Relaxed structures from a DFT study of an O vacancy in amorphous In2O3

They can include metastable forms and reference structures, such as a clean host or a free molecule. Learned potentials proposed many of the starting structures, and made any amorphous part.

A periodic cell (In72O107, charge +2), relaxed in r2SCAN:
179
Lattice="13.5936 0 0 0 13.5936 0 0 0 13.5936" pbc="T T T"
O 9.866 4.326 0.028
O 6.288 3.701 0.051
O 3.643 2.923 0.176
In 10.798 8.872 0.209
O 3.358 11.505 0.222
O 0.098 12.268 0.185
In 11.671 12.956 0.332
O 8.311 11.846 0.445
In 7.354 10.09 0.597
O 12.805 4.662 0.724
In 5.765 7.315 0.733
O 1.197 6.678 0.756
O 9.656 0.378 0.949
O 12.054 1.465 0.949
In 7.976 4.751 1.005
O 4.103 8.647 0.95
O 11.906 7.175 1.081
O 5.35 0.775 1.21
In 4.626 4.469 1.247
In 10.968 5.344 1.548
O 13.472 9.687 1.483
In 2.113 9.972 1.507
O 2.447 0.087 1.56
In 0.433 0.955 1.615
O 1.376 2.782 1.716
In 1.136 4.748 1.758
In 4.354 12.521 1.775
In 10.157 2.127 1.972
O 9.172 6.249 2.034
O 6.93 8.57 2.039
O 5.956 11.105 2.011
In 3.279 1.907 2.144
O 8.199 2.92 2.139
O 6.192 5.654 2.06
O 10.256 9.434 2.135
In 9.166 12.317 2.248
In 13.558 7.652 2.312
O 11.29 12.195 2.418
O 3.112 5.171 2.524
In 6.628 1.685 2.672
O 11.028 3.789 2.918
In 12.043 10.245 2.947
O 4.975 2.967 2.962
In 8.865 8.063 3.007
In 4.994 9.425 3.026
O 3.297 10.877 2.986
O 1.805 8.505 3.126
O 7.865 0.103 3.346
O 0.573 5.895 3.449
O 13.466 0.727 3.524
O 8.44 10.943 3.671
O 4.861 13.213 3.756
In 2.717 6.709 3.918
O 4.607 7.569 3.947
In 6.613 12.006 3.935
O 10.472 1.301 4.092
O 2.568 2.082 4.132
In 6.055 6.087 4.054
O 12.639 8.469 4.068
In 11.934 13.172 4.22
O 7.755 7.019 4.504
O 13.225 11.215 4.455
In 11.325 3.107 4.814
In 3.982 3.261 4.915
O 9.856 8.632 4.877
O 5.38 10.511 4.909
In 3.607 11.897 4.89
In 0.92 9.209 4.953
In 0.883 1.505 5.197
In 8.818 0.522 5.279
O 13.315 3.3 5.297
O 5.479 4.686 5.417
In 0.562 5.161 5.407
In 9.372 10.612 5.532
O 10.373 12.455 5.511
O 2.668 4.884 5.576
O 2.078 13.229 5.589
O 7.207 1.894 5.666
O 1.755 7.363 5.798
O 7.35 12.503 5.945
In 11.577 8.116 5.976
O 2.223 10.553 6.009
O 12.87 0.15 6.068
In 0.522 11.958 6.24
In 8.498 7.468 6.32
O 4.596 1.965 6.548
O 10.474 3.808 6.521
O 12.822 6.286 6.506
O 13.231 9.226 6.713
O 7.894 9.511 6.73
O 4.629 12.482 6.833
In 6.117 0.466 6.865
In 6.302 3.474 6.885
In 6.232 10.881 6.921
O 1.525 1.857 7.234
O 10.296 6.948 7.209
In 3.059 0.421 7.307
O 9.4 0.688 7.292
O 10.573 10.011 7.267
In 3.361 5.692 7.37
In 11.354 13.299 7.461
In 0.604 7.585 7.685
In 11.477 5.223 7.775
O 7.326 6.681 7.833
In 3.101 10.381 7.968
O 13.037 11.835 8.023
In 9.724 2.641 8.139
O 4.697 4.298 8.129
O 5.061 9.779 8.231
O 11.676 1.655 8.408
O 7.694 3.543 8.377
O 4.066 7.238 8.481
In 8.948 9.817 8.61
O 2.345 12.273 8.581
In 0.138 2.241 8.689
O 13.12 4.231 8.749
O 1.692 6.061 8.702
In 12.247 9.972 8.655
O 7.533 11.434 8.672
O 6.782 0.772 8.834
O 1.71 9.109 8.807
In 5.939 7.857 8.921
O 12.566 7.91 9.02
O 3.958 0.932 9.096
In 8.549 13.253 9.13
O 10.132 4.512 9.24
In 8.18 5.46 9.345
O 10.593 12.58 9.31
In 3.935 2.936 9.419
In 0.534 12.349 9.835
O 7.476 8.995 9.943
O 9.266 1.522 10.007
In 2.603 7.645 9.979
O 13.484 0.701 10.133
O 2.003 3.169 10.119
O 10.459 9.57 10.056
In 7.288 2.312 10.302
In 0.625 4.968 10.355
In 3.64 13.018 10.412
In 11.349 1.037 10.475
O 6.52 6.473 10.472
In 11.319 7.596 10.614
In 6.776 10.876 10.704
O 12.837 10.914 10.694
O 9.464 6.647 10.838
O 4.829 11.446 10.927
O 5.32 3.142 11.004
O 8.033 4.16 11.114
O 8.488 12.033 11.122
In 10.669 11.382 11.167
O 12.131 5.702 11.296
O 1.983 12.053 11.303
In 10.208 4.489 11.491
O 1.403 6.69 11.468
O 3.852 8.294 11.468
O 11.49 2.807 11.565
In 7.878 7.768 11.702
In 6.108 4.98 11.919
O 7.066 1.041 12.033
O 3.534 0.799 12.074
O 10.742 13.36 12.062
In 2.218 2.583 12.217
O 0.788 4.119 12.314
O 12.319 8.38 12.336
In 4.07 10.114 12.44
O 6.228 9.636 12.488
In 13.448 10.287 12.745
In 8.607 13.468 12.729
In 5.335 1.811 12.925
In 13.221 6.413 12.936
O 0.766 1.304 13.028
In 12.815 2.9 13.115
In 2.767 7.345 13.082
O 8.87 8.941 13.093
O 1.783 9.39 13.09
In 1.974 13.066 13.107
O 7.235 6.38 13.173
O 11.338 10.878 13.154
O 4.413 5.961 13.256

A periodic cell (In72O107, charge +2), relaxed in HSE06:
179
Lattice="13.5936 0 0 0 13.5936 0 0 0 13.5936" pbc="T T T"
O 6.288 3.722 0.056
O 3.655 2.926 0.191
In 10.796 8.876 0.21
O 3.354 11.522 0.21
O 0.086 12.27 0.163
In 11.672 12.95 0.334
O 8.316 11.845 0.468
In 7.361 10.092 0.604
O 12.807 4.653 0.725
O 1.189 6.676 0.74
In 5.763 7.309 0.755
O 12.059 1.457 0.948
O 4.117 8.652 0.949
O 9.661 0.375 0.957
In 7.983 4.765 1.004
O 11.906 7.163 1.075
O 5.375 0.752 1.182
In 4.624 4.481 1.249
In 10.969 5.336 1.539
O 13.46 9.692 1.499
In 2.102 9.971 1.51
O 2.445 0.109 1.553
In 0.431 0.986 1.626
O 1.38 2.8 1.731
In 1.133 4.761 1.759
In 4.352 12.518 1.765
In 10.161 2.103 1.996
O 6.943 8.574 2.033
O 5.954 11.106 2.018
O 8.213 2.914 2.098
O 6.192 5.651 2.075
O 9.18 6.22 2.077
O 10.262 9.4 2.141
In 3.267 1.918 2.156
In 13.554 7.654 2.296
In 9.155 12.34 2.264
O 11.274 12.191 2.423
O 3.108 5.19 2.518
In 6.636 1.694 2.595
O 4.973 2.94 2.95
O 11.022 3.774 2.906
In 12.032 10.242 2.944
In 8.867 8.04 3.012
In 4.996 9.435 3.02
O 3.289 10.868 2.972
O 1.789 8.506 3.119
O 7.841 0.13 3.353
O 0.576 5.898 3.442
O 13.464 0.708 3.526
O 8.442 10.992 3.693
O 4.831 13.185 3.737
In 2.72 6.73 3.905
O 4.613 7.569 3.921
In 6.598 12.02 3.937
O 12.637 8.458 4.05
O 10.465 1.301 4.103
O 2.563 2.106 4.14
In 6.06 6.092 4.066
In 11.923 13.166 4.222
O 7.741 7.043 4.524
O 13.185 11.208 4.465
In 11.341 3.105 4.798
In 3.997 3.25 4.925
O 9.861 8.642 4.877
O 5.37 10.519 4.896
In 3.594 11.89 4.88
In 0.904 9.196 4.95
In 0.883 1.499 5.189
In 8.801 0.514 5.292
O 13.329 3.305 5.267
O 5.521 4.645 5.389
In 0.595 5.158 5.392
In 9.378 10.61 5.536
O 10.359 12.459 5.512
O 2.691 4.885 5.61
O 2.07 13.221 5.59
O 7.227 1.88 5.744
O 1.736 7.363 5.765
In 11.592 8.058 5.926
O 7.313 12.513 5.948
O 2.194 10.555 5.993
O 12.85 0.141 6.066
In 0.507 11.963 6.224
In 8.513 7.493 6.324
O 4.592 1.928 6.526
O 10.508 3.769 6.517
O 12.854 6.245 6.517
O 13.199 9.187 6.692
O 7.897 9.527 6.736
O 4.613 12.469 6.832
In 6.106 0.454 6.899
In 6.311 3.452 6.887
In 6.22 10.871 6.909
O 10.321 6.896 7.123
O 1.491 1.819 7.235
In 3.048 0.412 7.304
O 9.395 0.674 7.297
O 10.531 10.034 7.291
In 3.358 5.644 7.426
In 11.337 13.294 7.46
In 0.599 7.582 7.682
In 11.493 5.189 7.758
O 7.375 6.725 7.862
In 3.092 10.392 7.942
O 13.032 11.818 8.008
In 9.706 2.635 8.125
O 4.693 4.231 8.109
O 5.035 9.73 8.158
O 11.645 1.646 8.405
O 7.702 3.56 8.374
In 0.086 2.217 8.648
O 4.107 7.141 8.567
In 8.922 9.85 8.63
In 12.21 9.974 8.626
O 2.331 12.259 8.578
O 1.683 6.065 8.694
O 7.508 11.447 8.684
O 13.131 4.205 8.779
O 1.757 9.068 8.766
O 6.787 0.79 8.854
In 5.954 7.857 8.927
O 12.567 7.941 9.022
O 3.94 0.919 9.092
In 8.542 13.258 9.134
O 10.142 4.513 9.221
In 8.199 5.461 9.342
O 10.582 12.588 9.31
In 3.981 2.908 9.46
In 0.518 12.353 9.822
O 9.269 1.524 9.992
In 2.616 7.64 9.982
O 7.456 9.017 9.965
O 13.454 0.7 10.101
O 10.447 9.586 10.058
O 2.091 3.217 10.179
In 7.32 2.32 10.326
In 0.667 4.948 10.356
In 3.63 13.026 10.424
In 11.333 1.046 10.479
O 6.552 6.475 10.482
In 11.339 7.615 10.616
In 6.771 10.898 10.724
O 12.837 10.921 10.691
O 9.487 6.667 10.813
O 4.815 11.448 10.905
O 5.368 3.147 11.015
O 8.059 4.173 11.106
O 8.483 12.044 11.126
In 10.682 11.392 11.159
O 12.133 5.72 11.296
O 1.96 12.119 11.295
In 10.229 4.509 11.478
O 1.427 6.674 11.462
O 3.816 8.332 11.489
O 11.468 2.801 11.587
In 7.91 7.758 11.696
In 6.142 4.989 11.927
O 3.548 0.819 12.072
O 7.099 1.065 12.064
O 10.739 13.358 12.066
In 2.228 2.6 12.244
O 0.768 4.105 12.306
O 12.312 8.382 12.347
O 6.226 9.71 12.503
In 4.093 10.132 12.454
In 13.437 10.293 12.744
In 8.609 13.453 12.742
In 5.342 1.816 12.923
In 13.219 6.404 12.932
O 0.778 1.323 13.045
In 12.81 2.898 13.112
In 2.767 7.359 13.085
O 8.868 8.928 13.101
O 1.757 9.4 13.117
O 11.334 10.876 13.145
In 1.961 13.08 13.112
O 7.229 6.403 13.18
O 4.413 5.977 13.274
O 9.856 4.406 13.591

A periodic cell (In72O107, charge +2), relaxed in r2SCAN:
179
Lattice="13.5936 0 0 0 13.5936 0 0 0 13.5936" pbc="T T T"
O 6.279 3.717 0.029
O 9.86 4.333 0.092
O 3.471 11.66 0.088
O 0.092 12.277 0.103
In 10.805 8.866 0.18
O 3.635 2.957 0.25
In 11.712 12.98 0.352
In 7.349 10.181 0.488
O 8.299 11.931 0.457
O 3.984 8.666 0.63
O 1.191 6.707 0.719
O 12.844 4.586 0.778
O 9.67 0.413 0.946
In 5.616 7.327 0.884
O 12.118 1.466 0.986
In 7.962 4.792 1.049
O 11.877 7.141 1.081
In 4.628 4.515 1.239
O 5.346 0.883 1.358
O 13.522 9.64 1.482
In 2.269 9.809 1.517
O 2.409 0.116 1.647
In 10.991 5.32 1.613
In 1.176 4.704 1.738
In 0.483 1.122 1.79
O 7.07 8.587 1.78
In 4.344 12.42 1.805
In 10.115 2.143 1.946
In 3.473 1.835 2.132
O 6.226 5.574 2.131
O 10.226 9.52 2.079
O 6.032 11.098 2.128
O 8.162 2.964 2.209
O 9.182 6.194 2.21
O 1.601 2.781 2.286
O 3.088 5.303 2.329
In 13.564 7.602 2.322
In 9.159 12.338 2.263
O 11.306 12.247 2.436
In 12.052 10.285 2.846
In 6.626 1.784 2.946
O 11.016 3.736 2.947
In 8.872 8.109 2.916
O 3.165 10.988 2.933
O 4.675 7.607 3.226
O 1.78 8.446 3.249
O 4.861 2.923 3.316
O 7.871 0.129 3.358
O 0.511 5.819 3.408
In 5.759 9.342 3.389
O 13.341 1.055 3.695
O 4.771 13.248 3.74
In 2.883 6.7 3.848
O 8.423 11.053 3.77
O 12.572 8.507 3.991
In 6.57 12.164 4.01
O 10.428 1.187 4.064
In 6.054 6.184 4.107
O 7.206 7.959 4.347
In 11.995 13.164 4.268
O 13.184 11.279 4.468
In 11.307 2.932 4.787
O 9.825 8.5 4.791
In 0.762 9.437 4.82
In 3.526 11.882 4.833
O 5.415 10.617 4.984
O 2.022 3.433 5.116
O 4.352 5.472 5.147
In 8.863 0.377 5.303
In 4.063 3.32 5.346
In 0.604 4.981 5.317
In 0.804 1.684 5.431
O 7.33 2.014 5.392
O 7.49 5.549 5.451
In 9.441 10.485 5.523
O 2.032 13.362 5.451
O 10.386 12.381 5.594
O 12.981 3.338 5.807
O 1.976 6.681 5.851
In 11.56 7.952 5.895
O 2.145 10.563 5.909
O 7.15 12.762 6.036
O 12.837 0.164 6.139
In 8.373 7.404 6.096
O 4.451 1.46 6.179
In 8.02 3.794 6.187
O 10.133 3.594 6.415
O 12.883 6.205 6.432
In 0.596 12.072 6.385
O 13.265 9.063 6.606
O 7.88 9.594 6.646
O 10.239 6.602 6.814
In 6.222 0.862 6.931
In 6.237 10.96 7.004
O 4.364 12.134 6.957
In 3.431 5.839 7.161
O 10.555 9.683 7.217
In 3.052 0.28 7.299
O 9.345 0.691 7.335
O 1.469 1.659 7.44
O 4.162 3.949 7.464
In 11.317 13.264 7.502
In 11.515 5.083 7.608
In 0.613 7.478 7.617
In 3.165 10.472 7.869
O 12.865 11.76 7.997
O 7.789 7.217 8.113
O 5.072 9.619 8.137
O 7.777 3.607 8.259
O 1.962 12.217 8.299
In 9.786 2.58 8.354
O 11.67 1.616 8.477
O 1.881 8.989 8.566
In 8.846 9.472 8.564
In 12.191 9.884 8.596
O 1.726 6.037 8.669
O 4.291 6.846 8.684
O 7.576 11.365 8.69
In 0.127 2.232 8.833
O 13.096 4.207 8.788
O 6.797 0.804 8.89
O 3.98 0.945 9.049
O 12.561 7.844 8.966
In 5.967 7.913 9.041
In 3.891 3.003 9.238
O 10.22 4.527 9.205
In 8.53 13.194 9.166
In 8.271 5.505 9.328
O 10.588 12.609 9.383
In 0.467 12.343 9.829
In 2.681 7.59 9.867
O 10.439 9.519 10.004
O 9.223 1.472 10.113
O 2.02 3.185 10.13
O 7.453 9.036 10.122
O 13.441 0.691 10.269
In 7.244 2.358 10.303
In 0.652 5.009 10.326
In 11.328 0.96 10.543
O 6.619 6.442 10.476
In 3.764 13.176 10.528
In 11.366 7.568 10.615
In 6.758 10.928 10.711
O 12.834 10.869 10.689
O 4.755 11.423 10.707
O 5.29 3.269 10.829
O 9.523 6.608 10.911
O 8.074 4.156 11.083
O 8.467 12.076 11.147
In 10.64 11.316 11.17
O 2.015 12.287 11.224
O 12.151 5.671 11.329
O 3.878 8.319 11.339
O 1.405 6.727 11.409
In 10.223 4.497 11.527
O 11.447 2.774 11.599
In 7.913 7.718 11.765
In 6.084 5.024 11.917
O 7.029 1.063 12.036
O 3.618 0.908 12.15
O 10.733 13.308 12.111
In 2.293 2.659 12.198
O 0.81 4.15 12.318
O 12.332 8.36 12.338
In 4.012 10.138 12.355
O 6.153 9.835 12.468
In 8.62 13.523 12.721
In 13.456 10.291 12.758
In 13.234 6.396 12.946
In 5.385 1.835 13.028
In 2.766 7.355 12.968
O 8.906 9.026 13.004
O 1.798 9.496 13.033
In 12.833 2.883 13.083
O 0.891 1.453 13.207
O 4.416 5.95 13.214
O 11.351 10.865 13.164
In 1.953 13.109 13.155
O 7.171 6.412 13.253

A periodic cell (In72O107, charge +2), relaxed in r2SCAN:
179
Lattice="13.5936 0 0 0 13.5936 0 0 0 13.5936" pbc="T T T"
O 6.282 3.708 0.034
O 9.864 4.337 0.085
O 3.494 11.631 0.098
O 0.11 12.275 0.123
In 10.814 8.854 0.193
O 3.639 2.947 0.253
In 11.722 12.973 0.364
In 7.37 10.152 0.477
O 8.29 11.918 0.458
O 4.01 8.662 0.636
O 1.198 6.69 0.732
O 12.85 4.579 0.781
In 5.634 7.311 0.879
O 9.684 0.388 0.951
O 12.126 1.459 0.995
In 7.97 4.783 1.051
O 11.89 7.135 1.09
In 4.632 4.505 1.244
O 5.361 0.875 1.364
O 13.528 9.631 1.5
In 2.288 9.798 1.532
O 2.444 0.098 1.641
In 10.995 5.314 1.61
In 1.178 4.686 1.75
In 0.502 1.089 1.778
O 7.078 8.575 1.785
In 4.363 12.414 1.81
In 10.13 2.12 1.962
In 3.484 1.83 2.136
O 6.231 5.565 2.129
O 10.225 9.508 2.092
O 6.047 11.085 2.122
O 8.176 2.943 2.196
O 9.191 6.199 2.194
O 1.604 2.759 2.286
O 3.092 5.277 2.347
In 13.574 7.59 2.335
In 9.165 12.311 2.262
O 11.309 12.232 2.447
O 11.022 3.733 2.948
In 8.87 8.096 2.936
In 12.056 10.273 2.859
O 3.202 10.963 2.947
In 6.64 1.773 2.95
O 4.676 7.589 3.232
O 4.874 2.908 3.326
O 1.791 8.431 3.262
O 7.889 0.115 3.361
O 0.522 5.806 3.419
In 5.745 9.334 3.378
O 13.398 0.974 3.682
O 4.789 13.235 3.748
O 8.427 11.027 3.772
In 2.891 6.678 3.861
O 12.576 8.494 4.006
In 6.584 12.15 4.012
O 10.448 1.198 4.081
In 6.074 6.177 4.108
In 12.001 13.156 4.274
O 7.2 7.971 4.367
O 13.19 11.262 4.483
In 11.27 2.974 4.812
O 9.828 8.475 4.815
In 0.769 9.429 4.827
In 3.544 11.872 4.845
O 5.434 10.601 4.989
O 2.037 3.423 5.12
O 4.384 5.462 5.168
In 8.875 0.372 5.305
In 0.599 4.957 5.325
O 7.643 5.507 5.273
In 0.817 1.665 5.416
O 7.345 2.005 5.403
In 4.076 3.308 5.354
In 9.447 10.471 5.517
O 2.053 13.349 5.46
O 10.386 12.375 5.586
O 12.995 3.298 5.772
O 1.977 6.648 5.864
In 11.565 7.958 5.919
O 2.156 10.551 5.916
O 7.165 12.744 6.039
O 12.846 0.15 6.144
In 8.365 7.379 6.117
O 4.47 1.45 6.193
In 7.995 3.804 6.209
O 10.132 3.643 6.447
O 12.858 6.185 6.428
In 0.61 12.067 6.388
O 13.281 9.046 6.62
O 7.911 9.555 6.698
In 6.243 0.85 6.939
O 10.235 6.7 6.958
In 6.245 10.943 7.002
O 4.378 12.12 6.96
In 3.438 5.821 7.177
O 10.606 9.765 7.217
In 3.066 0.272 7.307
O 9.356 0.683 7.34
O 1.477 1.649 7.434
O 4.177 3.936 7.476
In 11.327 13.244 7.505
In 0.618 7.447 7.615
In 11.493 5.127 7.668
In 3.169 10.456 7.873
O 7.541 6.913 7.97
O 12.897 11.76 8.016
O 5.084 9.627 8.164
O 7.771 3.547 8.265
O 1.987 12.209 8.311
In 9.797 2.569 8.353
O 11.679 1.601 8.482
O 1.865 8.987 8.573
In 8.934 9.641 8.572
In 12.257 9.874 8.613
O 1.718 6.018 8.682
O 4.257 6.864 8.694
O 7.588 11.392 8.683
In 0.135 2.229 8.823
O 13.084 4.202 8.796
O 6.793 0.781 8.907
O 12.576 7.825 8.979
In 5.976 7.878 8.994
O 3.985 0.931 9.061
In 3.893 2.989 9.247
O 10.197 4.508 9.231
In 8.544 13.208 9.188
In 8.232 5.47 9.335
O 10.592 12.59 9.382
In 0.496 12.349 9.84
In 2.659 7.591 9.881
O 7.52 8.998 10.021
O 10.492 9.535 10.012
O 9.235 1.469 10.126
O 2.018 3.171 10.129
O 13.456 0.692 10.273
In 7.241 2.343 10.308
In 0.646 4.996 10.338
O 6.601 6.462 10.504
In 3.8 13.158 10.538
In 11.345 0.963 10.55
In 11.358 7.562 10.62
In 6.79 10.875 10.694
O 12.868 10.874 10.711
O 5.289 3.258 10.838
O 4.808 11.42 10.766
O 9.51 6.606 10.891
O 8.056 4.147 11.088
In 10.68 11.319 11.187
O 8.484 12.045 11.151
O 2.047 12.271 11.229
O 12.148 5.667 11.337
O 1.397 6.715 11.425
O 3.857 8.311 11.356
In 10.218 4.495 11.528
O 11.451 2.772 11.608
In 7.9 7.724 11.754
In 6.082 5.021 11.926
O 7.039 1.048 12.041
O 10.749 13.304 12.115
O 3.631 0.894 12.157
In 2.297 2.64 12.199
O 0.814 4.131 12.322
O 12.333 8.355 12.342
O 6.211 9.724 12.432
In 4.052 10.11 12.374
In 8.629 13.505 12.723
In 13.47 10.281 12.783
In 5.395 1.827 13.034
In 13.238 6.395 12.953
In 2.766 7.345 12.983
O 8.929 9.016 12.988
In 12.838 2.874 13.092
O 1.802 9.477 13.061
O 0.898 1.432 13.208
O 4.416 5.941 13.224
O 11.367 10.861 13.185
In 1.979 13.089 13.157
O 7.185 6.401 13.255

A periodic cell (In72O107, charge +2), relaxed in HSE06:
179
Lattice="13.5936 0 0 0 13.5936 0 0 0 13.5936" pbc="T T T"
O 6.268 3.75 0.016
O 9.84 4.395 0.047
O 3.598 11.762 -0.001
O 0.103 12.277 0.123
In 10.818 8.853 0.187
O 3.647 2.98 0.266
In 11.721 12.969 0.369
In 7.383 10.15 0.484
O 8.287 11.916 0.486
O 1.185 6.697 0.731
O 3.999 8.653 0.656
O 12.853 4.562 0.774
In 5.656 7.339 0.832
O 9.684 0.384 0.961
O 12.14 1.44 0.993
In 7.959 4.795 1.036
O 11.878 7.108 1.079
In 4.6 4.568 1.206
O 5.364 0.906 1.377
O 13.505 9.598 1.53
O 2.441 0.127 1.627
In 10.986 5.288 1.584
In 2.239 9.719 1.59
In 0.507 1.103 1.787
In 1.162 4.693 1.773
O 7.09 8.572 1.781
In 4.335 12.39 1.807
In 10.115 2.094 1.983
In 3.49 1.848 2.128
O 6.203 5.596 2.109
O 10.234 9.462 2.091
O 6.03 11.069 2.139
O 8.169 2.943 2.161
O 9.191 6.167 2.203
O 1.608 2.769 2.267
In 13.536 7.557 2.35
In 9.149 12.336 2.282
O 3.074 5.299 2.362
O 11.289 12.217 2.452
In 6.637 1.794 2.925
O 11.001 3.71 2.929
In 8.888 8.058 2.931
In 12.035 10.258 2.861
O 3.112 10.99 2.907
O 4.681 7.617 3.324
O 1.757 8.388 3.294
O 7.861 0.134 3.373
O 4.867 2.869 3.369
O 0.439 5.766 3.42
In 5.805 9.321 3.401
O 13.407 0.941 3.686
O 4.746 13.19 3.731
O 8.42 11.068 3.789
In 2.922 6.678 3.896
O 12.554 8.477 4.006
In 6.557 12.165 4.014
O 10.442 1.188 4.085
In 6.073 6.172 4.105
In 11.996 13.137 4.276
O 7.232 7.951 4.352
O 13.153 11.239 4.484
In 11.28 2.96 4.79
O 9.828 8.484 4.814
In 0.727 9.425 4.826
In 3.513 11.845 4.826
O 5.433 10.601 4.979
O 2.033 3.386 5.13
O 4.408 5.434 5.184
In 8.866 0.359 5.312
In 0.61 4.933 5.32
O 7.628 5.518 5.287
In 0.814 1.636 5.423
O 7.382 2.021 5.433
In 4.065 3.287 5.377
In 9.437 10.467 5.517
O 2.049 13.33 5.474
O 10.37 12.37 5.59
O 12.999 3.277 5.74
O 1.994 6.591 5.863
In 11.565 7.926 5.902
O 2.122 10.536 5.891
O 7.128 12.766 6.04
O 12.83 0.121 6.142
In 8.382 7.382 6.11
O 4.482 1.445 6.239
In 8.038 3.822 6.191
O 10.158 3.623 6.428
In 0.606 12.064 6.405
O 12.884 6.153 6.45
O 13.265 9.003 6.61
O 7.904 9.574 6.697
In 6.278 0.895 6.948
O 10.254 6.65 6.893
O 4.335 12.071 6.942
In 6.23 10.951 6.997
In 3.448 5.809 7.196
O 10.576 9.749 7.221
In 3.071 0.242 7.317
O 9.351 0.67 7.34
O 1.45 1.592 7.441
O 4.14 3.919 7.494
In 11.316 13.246 7.509
In 0.612 7.434 7.629
In 11.511 5.095 7.654
In 3.16 10.433 7.839
O 7.594 6.945 7.976
O 12.871 11.745 8.014
O 5.085 9.612 8.137
O 7.806 3.578 8.236
In 9.786 2.565 8.341
O 1.95 12.17 8.282
O 11.659 1.603 8.476
O 1.899 8.947 8.539
In 8.917 9.668 8.576
In 12.223 9.874 8.586
O 1.73 6.027 8.692
O 4.277 6.865 8.696
O 7.577 11.407 8.687
In 0.112 2.211 8.805
O 13.109 4.185 8.812
O 6.813 0.822 8.912
In 6.001 7.88 8.963
O 12.582 7.858 8.989
O 3.965 0.903 9.076
O 10.22 4.505 9.209
In 8.538 13.215 9.194
In 3.921 2.958 9.26
In 8.262 5.473 9.319
O 10.58 12.605 9.386
In 0.499 12.354 9.834
In 2.681 7.589 9.879
O 7.513 9.014 10.024
O 10.492 9.562 10.009
O 9.24 1.477 10.113
O 13.421 0.685 10.241
O 2.074 3.188 10.158
In 7.27 2.353 10.338
In 0.693 4.977 10.336
O 6.628 6.472 10.484
In 11.33 0.975 10.553
In 11.384 7.581 10.627
In 3.838 13.179 10.599
In 6.79 10.881 10.705
O 12.883 10.898 10.733
O 5.34 3.287 10.801
O 4.822 11.432 10.765
O 9.537 6.626 10.855
O 8.088 4.165 11.067
In 10.708 11.337 11.177
O 8.475 12.056 11.155
O 2.042 12.362 11.218
O 12.149 5.686 11.341
O 1.419 6.707 11.423
O 3.797 8.367 11.377
In 10.242 4.509 11.513
O 11.446 2.77 11.627
In 7.937 7.719 11.727
In 6.106 5.035 11.898
O 7.075 1.084 12.083
O 10.744 13.308 12.122
O 3.68 0.963 12.152
In 2.309 2.652 12.214
O 0.806 4.12 12.307
O 12.341 8.36 12.354
In 4.068 10.137 12.405
O 6.209 9.754 12.455
In 8.629 13.485 12.737
In 13.466 10.295 12.793
In 13.24 6.378 12.953
In 2.754 7.37 12.983
O 8.929 8.992 12.999
In 5.418 1.847 13.063
In 12.849 2.861 13.088
O 1.805 9.538 13.12
O 0.911 1.44 13.204
O 4.419 5.981 13.2
O 7.187 6.419 13.228
O 11.365 10.859 13.181
In 1.968 13.096 13.166
